Relaxed structures from a DFT study of interstitial O in amorphous In-Zn oxide (In:Zn = 1:2)

They can include metastable forms and reference structures, such as a clean host or a free molecule. Learned potentials proposed many of the starting structures, and made any amorphous part.

A periodic cell (In24O84Zn48), relaxed in r2SCAN:
156
Lattice="12.4378 0 0 0 12.4378 0 0 0 12.4378" pbc="T T T"
Zn 4.872 7.33 0.023
O 12.36 2.033 0.077
In 12.397 12.253 0.066
O 2.072 0.261 0.223
In 11.466 8.35 0.238
In 2.068 2.389 0.364
O 10.272 12.268 0.358
O 6.597 0.881 0.657
O 4.58 10.727 0.854
Zn 8.46 1.589 1.012
O 7.628 10.138 1.018
Zn 10.276 5.53 1.144
Zn 5.879 2.941 1.361
O 3.783 3.01 1.484
O 8.482 4.771 1.482
O 9.858 7.523 1.535
Zn 2.891 11.62 1.535
Zn 6.331 11.557 1.474
O 1.654 5.952 1.655
Zn 1.788 8 1.729
Zn 11.698 2.538 1.832
Zn 7.04 6.056 1.808
In 3.696 5.314 1.948
O 4.443 7.431 1.983
O 12.356 8.447 2.127
Zn 4.055 9.321 2.159
O 12.365 11.947 2.218
O 5.681 4.793 2.292
O 10.04 1.709 2.355
O 11.192 4.397 2.386
O 2.208 9.951 2.366
Zn 10.364 12.209 2.388
O 1.178 2.616 2.511
O 7.414 2.465 2.571
In 8.487 9.033 2.587
Zn 0.327 10.191 2.989
In 9.127 3.569 3.143
O 7.191 7.495 3.107
O 9.703 10.612 3.127
O 3.027 0.374 3.187
Zn 11.094 7.479 3.247
Zn 1.046 0.683 3.273
In 0.72 4.835 3.275
O 6.083 12.061 3.338
In 3.264 2.525 3.598
O 2.829 4.648 3.827
Zn 5.381 7.711 3.796
Zn 6.506 1.456 3.911
Zn 4.311 11.56 3.934
O 4.665 9.528 4.064
Zn 6.08 4.572 4.186
O 9.616 8.016 4.315
O 12.238 6.437 4.384
O 5.202 2.84 4.479
O 8.035 4.93 4.46
Zn 8.171 6.861 4.822
O 12.1 9.74 4.805
O 0.328 0.733 4.999
O 9.78 2.806 5.061
O 5.306 6.225 5.072
O 2.598 7.645 5.07
In 9.887 9.933 5.149
O 0.279 3.936 5.218
Zn 0.734 8.113 5.186
Zn 6.686 11.429 5.155
Zn 11.664 2.23 5.332
Zn 3.34 5.879 5.321
O 7.665 9.824 5.276
O 7.274 0.828 5.6
Zn 9.179 1.034 5.556
O 2.869 2.017 5.72
Zn 12.391 11.474 5.801
O 10.235 11.904 5.824
In 3.583 9.37 5.896
O 4.616 11.617 5.884
Zn 8.471 3.974 6.102
O 1.961 10.819 6.099
Zn 2.746 0.171 6.172
In 11.802 5.521 6.335
Zn 4.732 2.83 6.382
In 1.651 3.383 6.798
O 3.517 4.545 6.801
O 7.767 7.078 6.787
Zn 6.062 6.05 6.865
O 12.381 7.463 6.901
O 6.7 4.079 6.971
O 9.941 4.787 7.229
In 7.374 9.185 7.237
O 12.074 2.338 7.284
O 9.731 9.545 7.309
Zn 7.175 1.082 7.63
O 9.168 1.407 7.618
O 5.173 9.498 7.579
O 2.602 8.621 7.71
O 5.159 1.48 7.779
O 12.166 11.594 7.843
O 0.824 5.079 7.908
O 7.394 11.435 7.901
In 9.797 11.691 7.891
Zn 11.28 8.563 7.975
In 4.937 11.689 7.985
Zn 8.839 6.188 8.211
In 1.663 10.479 8.244
In 10.426 3.006 8.34
Zn 1.322 7.109 8.253
O 2.847 12.281 8.294
Zn 3.663 5.355 8.592
O 5.295 6.588 8.582
In 0.299 0.978 8.761
O 1.825 2.475 8.776
In 6.468 3.767 9.024
Zn 3.683 1.965 9.066
O 10.24 7.212 9.07
In 4.083 8.3 9.116
O 0.321 9.14 9.261
O 7.517 8.83 9.378
O 4.463 3.823 9.464
O 7.225 1.917 9.562
Zn 0.957 4.04 9.666
O 7.699 5.335 9.691
O 2.583 6.607 9.661
Zn 9.437 8.879 9.694
O 10.793 1.451 9.794
Zn 7.133 10.753 9.757
O 9.955 10.822 9.814
O 11.42 4.111 9.959
Zn 6.618 7.114 10.102
Zn 11.837 10.694 10.093
O 5.357 11.545 10.101
O 2.884 10.243 10.246
Zn 8.929 1.206 10.386
Zn 11.052 6.002 10.38
O 0.682 12.222 10.412
Zn 2.701 12.257 10.714
O 3.893 1.425 10.949
O 5.166 8.422 10.897
O 7.853 12.122 10.939
In 5.989 1.018 11.119
Zn 1.491 9.195 11.128
Zn 11.032 2.746 11.344
O 1.949 3.997 11.373
Zn 4.292 3.95 11.394
Zn 4.556 10.235 11.416
O 12.373 6.848 11.536
O 9.653 8.882 11.659
O 6.156 3.377 11.831
In 7.989 4.483 11.791
O 9.69 5.779 11.752
In 1.927 6.131 11.772
O 9.115 2.626 11.85
O 12.368 10.12 11.975
In 9.035 10.853 12.061
O 6.906 6.597 12.219
O 3.966 5.614 12.281
Zn 8.62 7.41 12.29
O 2.469 8.106 12.342
